Relaxed structures: Ni2In3 with Ag on 4 of 8 Ni sites and Zn on 6 of 12 In sites

The cell and atoms relaxed within their starting symmetry. The learned potential PET-MAD chose the sites of any additives.

The crystal (Ag4In6Ni4Zn6), relaxed in r2SCAN:
{"group": "P-1", "cell": {"a": 6.876, "b": 6.901, "c": 8.662, "alpha": 72.46, "beta": 72.06, "gamma": 65.02}, "sites": [["Ag", "2i", 0.0203, 0.3295, 0.6571], ["Ag", "2i", 0.4796, 0.1484, 0.5907], ["In", "2i", 0.2272, 0.9351, 0.1996], ["In", "2i", 0.2469, 0.6198, 0.558], ["In", "2i", 0.2633, 0.5915, 0.0223], ["Ni", "2i", 0.012, 0.3636, 0.1522], ["Ni", "2i", 0.4977, 0.1466, 0.0877], ["Zn", "2i", 0.2444, 0.8921, 0.7384], ["Zn", "2i", 0.2527, 0.2463, 0.8906], ["Zn", "2i", 0.2619, 0.2639, 0.3439]]}
